Relaxed structures: V8Pd

Hydrostatic pressure was applied to V8Pd. The atoms and the lattice relaxed at each pressure.

V8Pd (I4/mmm), relaxed in LDA (VASP):
{"group": "I4/mmm", "cell": {"a": 8.765, "c": 2.986}, "sites": [["Pd", "2a", 0, 0, 0], ["V", "8h", 0.1719, 0.1719, 0.5], ["V", "8i", 0, 0.3332, 0]]}

V8Pd (I4/mmm), relaxed in MS-PBEl (VASP):
{"group": "I4/mmm", "cell": {"a": 8.909, "c": 3.053}, "sites": [["Pd", "2a", 0, 0, 0], ["V", "8h", 0.171, 0.171, 0.5], ["V", "8i", 0, 0.3335, 0]]}

V8Pd (I4/mmm), relaxed in HISS (our DFT code):
{"group": "I4/mmm", "cell": {"a": 8.801, "c": 3.028}, "sites": [["Pd", "2a", 0, 0, 0], ["V", "8h", 0.1721, 0.1721, 0.5], ["V", "8i", 0, 0.3342, 0]]}

V8Pd (I4/mmm), at 1.5 GPa, relaxed in r2SCAN (our DFT code):
{"group": "I4/mmm", "cell": {"a": 8.866, "c": 3.042}, "sites": [["Pd", "2a", 0, 0, 0], ["V", "8h", 0.1719, 0.1719, 0.5], ["V", "8i", 0, 0.3341, 0]]}

V8Pd (I4/mmm), at 1.5 GPa, relaxed in PBEsol (our DFT code):
{"group": "I4/mmm", "cell": {"a": 8.814, "c": 3.012}, "sites": [["Pd", "2a", 0, 0, 0], ["V", "8h", 0.1719, 0.1719, 0.5], ["V", "8i", 0, 0.3336, 0]]}

V8Pd (I4/mmm), at 1.5 GPa, relaxed in r2SCAN+SOC (our DFT code):
{"group": "I4/mmm", "cell": {"a": 8.866, "c": 3.042}, "sites": [["Pd", "2a", 0, 0, 0], ["V", "8h", 0.1719, 0.1719, 0.5], ["V", "8i", 0, 0.3341, 0]]}

V8Pd (I4/mmm), at 1.5 GPa, relaxed in HISS (our DFT code):
{"group": "I4/mmm", "cell": {"a": 8.783, "c": 3.02}, "sites": [["Pd", "2a", 0, 0, 0], ["V", "8h", 0.1721, 0.1721, 0.5], ["V", "8i", 0, 0.3341, 0]]}

V8Pd (I4/mmm), at 3 GPa, relaxed in r2SCAN (our DFT code):
{"group": "I4/mmm", "cell": {"a": 8.846, "c": 3.034}, "sites": [["Pd", "2a", 0, 0, 0], ["V", "8h", 0.1719, 0.1719, 0.5], ["V", "8i", 0, 0.334, 0]]}

V8Pd (I4/mmm), at 3 GPa, relaxed in PBEsol (our DFT code):
{"group": "I4/mmm", "cell": {"a": 8.794, "c": 3.004}, "sites": [["Pd", "2a", 0, 0, 0], ["V", "8h", 0.1719, 0.1719, 0.5], ["V", "8i", 0, 0.3335, 0]]}

V8Pd (I4/mmm), at 3 GPa, relaxed in r2SCAN+SOC (our DFT code):
{"group": "I4/mmm", "cell": {"a": 8.846, "c": 3.034}, "sites": [["Pd", "2a", 0, 0, 0], ["V", "8h", 0.1718, 0.1718, 0.5], ["V", "8i", 0, 0.334, 0]]}

V8Pd (I4/mmm), at 3 GPa, relaxed in HISS (our DFT code):
{"group": "I4/mmm", "cell": {"a": 8.765, "c": 3.013}, "sites": [["Pd", "2a", 0, 0, 0], ["V", "8h", 0.172, 0.172, 0.5], ["V", "8i", 0, 0.334, 0]]}

V8Pd (I4/mmm), at 4.5 GPa, relaxed in r2SCAN (our DFT code):
{"group": "I4/mmm", "cell": {"a": 8.826, "c": 3.026}, "sites": [["Pd", "2a", 0, 0, 0], ["V", "8h", 0.1718, 0.1718, 0.5], ["V", "8i", 0, 0.334, 0]]}

V8Pd (I4/mmm), at 4.5 GPa, relaxed in PBEsol (our DFT code):
{"group": "I4/mmm", "cell": {"a": 8.776, "c": 2.996}, "sites": [["Pd", "2a", 0, 0, 0], ["V", "8h", 0.1718, 0.1718, 0.5], ["V", "8i", 0, 0.3335, 0]]}

V8Pd (I4/mmm), at 4.5 GPa, relaxed in LDA (VASP):
{"group": "I4/mmm", "cell": {"a": 8.711, "c": 2.964}, "sites": [["Pd", "2a", 0, 0, 0], ["V", "8h", 0.1719, 0.1719, 0.5], ["V", "8i", 0, 0.3331, 0]]}

V8Pd (I4/mmm), at 4.5 GPa, relaxed in MS-PBEl (VASP):
{"group": "I4/mmm", "cell": {"a": 8.848, "c": 3.031}, "sites": [["Pd", "2a", 0, 0, 0], ["V", "8h", 0.1709, 0.1709, 0.5], ["V", "8i", 0, 0.3335, 0]]}

V8Pd (I4/mmm), at 4.5 GPa, relaxed in r2SCAN+SOC (our DFT code):
{"group": "I4/mmm", "cell": {"a": 8.826, "c": 3.026}, "sites": [["Pd", "2a", 0, 0, 0], ["V", "8h", 0.1718, 0.1718, 0.5], ["V", "8i", 0, 0.334, 0]]}

V8Pd (I4/mmm), at 4.5 GPa, relaxed in HSE06 (our DFT code):
{"group": "I4/mmm", "cell": {"a": 8.78, "c": 3.014}, "sites": [["Pd", "2a", 0, 0, 0], ["V", "8h", 0.1721, 0.1721, 0.5], ["V", "8i", 0, 0.3342, 0]]}

V8Pd (I4/mmm), at 4.5 GPa, relaxed in HISS (our DFT code):
{"group": "I4/mmm", "cell": {"a": 8.747, "c": 3.006}, "sites": [["Pd", "2a", 0, 0, 0], ["V", "8h", 0.172, 0.172, 0.5], ["V", "8i", 0, 0.334, 0]]}
